Relaxed point defects in Mg3HgS4 (P-43m)

Each is one defect in a periodic cell, named by the atoms that it adds and removes. Nearby atoms may have rearranged, and its site needn't be the most stable one. Unless it was free, the lattice is the bulk crystal's, which may come from another functional.

One Hg vacancy (Hg7Mg24S32, net moment 2 μB), relaxed in r2SCAN:
63
Lattice="11.4479 0 0 0 11.4479 0 11.4479 11.4479 11.4479" pbc="T T T"
Hg 5.724 0 0
Mg 8.603 2.845 0.012
Hg 0 5.724 0
Hg 5.724 5.724 0
Mg 2.845 8.603 0.012
S 1.491 1.491 1.491
S 7.196 1.485 1.485
S 4.239 4.239 1.475
S 9.963 4.252 1.485
S 1.485 7.196 1.485
S 7.209 7.209 1.475
S 4.252 9.963 1.485
S 9.957 9.957 1.491
Mg 11.435 2.845 2.845
Mg 11.46 8.603 2.845
Mg 2.845 11.435 2.845
Mg 8.603 11.46 2.845
Mg 5.721 2.861 2.861
Mg 2.861 5.721 2.861
Mg 8.586 5.727 2.861
Mg 5.727 8.586 2.861
S 7.203 4.245 4.245
S 12.923 4.239 4.239
S 4.245 7.203 4.245
S 9.973 7.209 4.239
S 7.209 9.973 4.239
S 4.239 12.923 4.239
S 12.933 9.963 4.252
S 9.963 12.933 4.252
Hg 5.724 5.724 5.724
Hg 11.448 5.724 5.724
Mg 8.586 8.586 5.721
Mg 14.309 8.586 5.727
Hg 5.724 11.448 5.724
Hg 11.448 11.448 5.724
Mg 8.586 14.309 5.727
Mg 14.309 14.309 5.721
S 7.203 7.203 7.203
S 12.923 7.209 7.209
S 9.963 9.963 7.196
S 15.687 9.973 7.209
S 7.209 12.923 7.209
S 12.933 12.933 7.196
S 9.973 15.687 7.209
S 15.693 15.693 7.203
Mg 11.435 8.603 8.603
Mg 17.169 8.586 8.586
Mg 8.603 11.435 8.603
Mg 14.292 11.46 8.603
Mg 11.46 14.292 8.603
Mg 17.174 14.309 8.586
Mg 8.586 17.169 8.586
Mg 14.309 17.174 8.586
S 12.939 9.957 9.957
S 18.644 9.963 9.963
S 9.957 12.939 9.957
S 15.7 12.933 9.963
S 12.933 15.7 9.963
S 18.656 15.687 9.973
S 9.963 18.644 9.963
S 15.687 18.656 9.973
Mg 14.292 14.292 11.435
Mg 20.051 20.051 11.435
